Relaxed crystal structures

Tl2Ti4O9 (P-1), relaxed in r2SCAN+rVV10:
{"group": "P-1", "cell": {"a": 9.614, "b": 3.761, "c": 12.053, "alpha": 89.99, "beta": 106.07, "gamma": 80.1}, "sites": [["Ti", "2i", 0.7449, 0.6375, 0.1364], ["Ti", "2i", 0.672, 0.6712, 0.3758], ["Ti", "2i", 0.5927, 0.7087, 0.6028], ["Ti", "2i", 0.5092, 0.7528, 0.8331], ["O", "2i", 0.92, 0.5433, 0.1204], ["O", "2i", 0.8235, 0.6041, 0.3162], ["O", "2i", 0.7476, 0.6366, 0.5365], ["O", "2i", 0.6705, 0.68, 0.7567], ["O", "2i", 0.6301, 0.6904, 0.9733], ["O", "2i", 0.5357, 0.7296, 0.2007], ["O", "2i", 0.4624, 0.7661, 0.4224], ["O", "2i", 0.3877, 0.8022, 0.6421], ["O", "2i", 0.3087, 0.8387, 0.8562], ["Tl", "2i", 0.8432, 0.1787, 0.912], ["Tl", "2i", 0.9721, 0.9641, 0.6778]]}

In2Ti4O9 (P-1), relaxed in r2SCAN+rVV10:
{"group": "P-1", "cell": {"a": 9.57, "b": 3.76, "c": 12.093, "alpha": 89.95, "beta": 106.42, "gamma": 79.07}, "sites": [["Ti", "2i", 0.7406, 0.634, 0.1347], ["Ti", "2i", 0.6718, 0.6667, 0.3761], ["Ti", "2i", 0.5937, 0.7019, 0.6028], ["Ti", "2i", 0.5137, 0.7478, 0.833], ["O", "2i", 0.9257, 0.5181, 0.1322], ["O", "2i", 0.8259, 0.5869, 0.3188], ["O", "2i", 0.7497, 0.6317, 0.5369], ["O", "2i", 0.6756, 0.6619, 0.7572], ["O", "2i", 0.6341, 0.6818, 0.9738], ["O", "2i", 0.5358, 0.7309, 0.2006], ["O", "2i", 0.4618, 0.7688, 0.4226], ["O", "2i", 0.3892, 0.8043, 0.6419], ["O", "2i", 0.3113, 0.8431, 0.8549], ["In", "2i", 0.8767, 0.2366, 0.8926], ["In", "2i", 0.9722, 0.8616, 0.6741]]}

Tl2Si4O9 (P63/m), relaxed in r2SCAN+rVV10:
{"group": "P6_3/m", "cell": {"a": 6.702, "c": 9.515}, "sites": [["Tl", "4f", "1/3", "2/3", 0.0603], ["Si", "2b", 0, 0, 0], ["Si", "6h", 0.3674, 0.231, 0.25], ["O", "6h", 0.4966, 0.077, 0.25], ["O", "12i", 0.2312, 0.2019, 0.1068]]}

Tl2TiSi3O9 (P63/m), relaxed in r2SCAN+rVV10:
{"group": "P6_3/m", "cell": {"a": 6.828, "c": 9.939}, "sites": [["Tl", "4f", "1/3", "2/3", 0.0581], ["Ti", "2b", 0, 0, 0], ["Si", "6h", 0.3783, 0.2492, 0.25], ["O", "6h", 0.4887, 0.0834, 0.25], ["O", "12i", 0.2432, 0.2224, 0.1131]]}

Ag2Ti4O9 (P-1), relaxed in PBEsol:
{"group": "P-1", "cell": {"a": 8.847, "b": 3.726, "c": 12.136, "alpha": 89.78, "beta": 108.96, "gamma": 83.43}, "sites": [["Ti", "2i", 0.7663, 0.1793, 0.1406], ["Ti", "2i", 0.6872, 0.2007, 0.3782], ["Ti", "2i", 0.602, 0.2215, 0.6069], ["Ti", "2i", 0.5123, 0.2443, 0.8364], ["O", "2i", 0.9565, 0.1277, 0.1286], ["O", "2i", 0.8569, 0.1521, 0.3287], ["O", "2i", 0.7726, 0.1717, 0.5454], ["O", "2i", 0.685, 0.1927, 0.7637], ["O", "2i", 0.6346, 0.2152, 0.9803], ["O", "2i", 0.5413, 0.241, 0.2055], ["O", "2i", 0.4591, 0.2618, 0.422], ["O", "2i", 0.3771, 0.2818, 0.6354], ["O", "2i", 0.2914, 0.304, 0.8473], ["Ag", "2i", 0.1107, 0.5244, 0.1671], ["Ag", "2i", 0.0338, 0.5122, 0.385]]}

Na2Ti4O9 (P21/m), relaxed in r2SCAN+rVV10:
{"group": "P2_1/m", "cell": {"a": 8.533, "b": 3.744, "c": 12.123, "beta": 104.37}, "sites": [["Na", "2e", 0.0091, 0.25, 0.3191], ["Na", "2e", 0.1059, 0.25, 0.0898], ["Ti", "2e", 0.2375, 0.25, 0.8717], ["Ti", "2e", 0.3114, 0.25, 0.6285], ["Ti", "2e", 0.398, 0.25, 0.4007], ["Ti", "2e", 0.4824, 0.25, 0.1691], ["O", "2e", 0.0426, 0.25, 0.89], ["O", "2e", 0.1465, 0.25, 0.6925], ["O", "2e", 0.2274, 0.25, 0.4702], ["O", "2e", 0.3079, 0.25, 0.2504], ["O", "2e", 0.3528, 0.25, 0.0319], ["O", "2e", 0.4624, 0.25, 0.7991], ["O", "2e", 0.5405, 0.25, 0.5758], ["O", "2e", 0.6219, 0.25, 0.355], ["O", "2e", 0.7061, 0.25, 0.1403]]}

Tl2Ti4O9 (P-3c1), relaxed in r2SCAN+rVV10:
{"group": "P-3c1", "cell": {"a": 5.127, "c": 18.655}, "sites": [["Tl", "4d", "1/3", "2/3", 0.0502], ["Ti", "4d", "1/3", "2/3", 0.3094], ["Ti", "4c", 0, 0, 0.1744], ["O", "6f", 0.3105, 0, 0.25], ["O", "12g", 0.0556, 0.346, 0.8676]]}

K2Ti4O9 (P-3c1), relaxed in r2SCAN+rVV10:
{"group": "P-3c1", "cell": {"a": 5.206, "c": 16.313}, "sites": [["K", "4d", "1/3", "2/3", 0.0291], ["Ti", "4d", "1/3", "2/3", 0.3171], ["Ti", "4c", 0, 0, 0.1631], ["O", "6f", 0.3108, 0, 0.25], ["O", "12g", 0.083, 0.3469, 0.8863]]}

Na2Ti4O9 (P-3c1), relaxed in r2SCAN+rVV10:
{"group": "P-3c1", "cell": {"a": 5.137, "c": 14.779}, "sites": [["Na", "4d", "1/3", "2/3", 0.0274], ["Ti", "4d", "1/3", "2/3", 0.322], ["Ti", "4c", 0, 0, 0.1524], ["O", "6f", 0.3106, 0, 0.25], ["O", "12g", 0.0621, 0.3493, 0.8987]]}

Na2Ti4O9 (P-3c1), relaxed in PBEsol:
{"group": "P-3c1", "cell": {"a": 5.138, "c": 14.911}, "sites": [["Na", "4d", "1/3", "2/3", 0.0285], ["Ti", "4d", "1/3", "2/3", 0.3217], ["Ti", "4c", 0, 0, 0.154], ["O", "6f", 0.3105, 0, 0.25], ["O", "12g", 0.0638, 0.349, 0.8974]]}

Ag2Ti4O9 (P-3c1), relaxed in PBEsol:
{"group": "P-3c1", "cell": {"a": 5.12, "c": 15.345}, "sites": [["Ag", "4d", "1/3", "2/3", 0.0255], ["Ti", "4d", "1/3", "2/3", 0.319], ["Ti", "4c", 0, 0, 0.157], ["O", "6f", 0.3097, 0, 0.25], ["O", "12g", 0.054, 0.3493, 0.8922]]}

Na2Ti4O9 (P-3c1), relaxed in r2SCAN+rVV10:
{"group": "P-3c1", "cell": {"a": 5.2, "c": 13.77}, "sites": [["Ti", "4d", "1/3", "2/3", 0.0212], ["Na", "4d", "1/3", "2/3", 0.3078], ["Ti", "4c", 0, 0, 0.1564], ["O", "6f", 0.2656, 0, 0.25], ["O", "12g", 0.0004, 0.3458, 0.9234]]}

Na2Ti4O9 (P-1), relaxed in r2SCAN+rVV10:
{"group": "P-1", "cell": {"a": 5.034, "b": 5.343, "c": 7.631, "alpha": 100.95, "beta": 85.57, "gamma": 120}, "sites": [["O", "1a", 0, 0, 0], ["O", "2i", 0.3021, 0.599, -0.0013], ["Ti", "2i", 0.6816, 0.7589, 0.1558], ["Ti", "2i", 0.0032, 0.4226, 0.1922], ["O", "2i", 0.7126, 0.1003, 0.2889], ["O", "2i", 0.9472, 0.7273, 0.3029], ["O", "2i", 0.3504, 0.5196, 0.3071], ["Na", "2i", 0.3383, 0.1649, 0.4388]]}
